Computed properties of Sc2ZnRuO6 (R-3)

Sc2ZnRuO6 was modelled from La2ZnPtO6 (R-3; itself a constructed crystal) by replacing Pt by Ti, then replacing La by Sc, then replacing Ti by Ru.

Structure relaxed by r2SCAN in our DFT code. Relaxed separately: the hybrid HSE06 (our DFT code).

Computing times, on virtual CPUs of a shared AMD EPYC server
Method | k-points | One run
r2SCAN (our DFT code) | 7×7×7 | 94 s on 1 CPU
r2SCAN (our DFT code, second run) | 7×7×7 | 58 s on 1 CPU
TASK (VASP) | 7×7×7 | not given
HSE06 (our DFT code) | 7×7×7 | 66 s on 8 CPUs
HSE06 (VASP) | 4×4×4 | not given
One run is the wall time to compute the 10-atom cell from scratch, at fixed geometry with those k-points, plus any analysis of its bands, orbitals and charges, which differs between methods.

Bulk Sc2ZnRuO6 was computed with parallel spins. At its relaxed geometry under PBEsol, the lower of two antiparallel starts ends about 25 meV per magnetic atom higher, and no other order was tried.

The crystal is trigonal (R-3). Its primitive cell in JSON:
{"lattice_angstrom": [[2.6784, 1.5463, 4.5613], [-2.6784, 1.5463, 4.5613], [0.0, -3.0927, 4.5613]], "species": ["O", "O", "O", "O", "O", "O", "Zn", "Sc", "Sc", "Ru"], "fractional": [[0.2846, 0.609, 0.8742], [0.7154, 0.391, 0.1258], [0.8742, 0.2846, 0.609], [0.1258, 0.7154, 0.391], [0.609, 0.8742, 0.2846], [0.391, 0.1258, 0.7154], [0.0, 0.0, 0.0], [0.2944, 0.2944, 0.2944], [0.7056, 0.7056, 0.7056], [0.5, 0.5, 0.5]]}

Property | Method and value
Band gap (eV) | r2SCAN gives 0.20, HSE06 gives 1.58
Formation energy (eV/atom) | r2SCAN gives −2.460, HSE06 gives −2.364
Spin moment per atom (μB) | r2SCAN gives 0.20, HSE06 gives 0.20
Volume per atom (Å³) | r2SCAN gives 11.33, HSE06 gives 11.36

The r2SCAN gap is so narrow that the bands may be crossed or inverted. PBEsol+DMFT in the program w2dynamics has no result, as its self-consistent loop didn't settle.

At 0 K, r2SCAN finds it unstable, with imaginary vibration at the zone centre (down to 178i cm⁻¹), though PBEsol in our DFT code finds no imaginary vibration at the zone centre.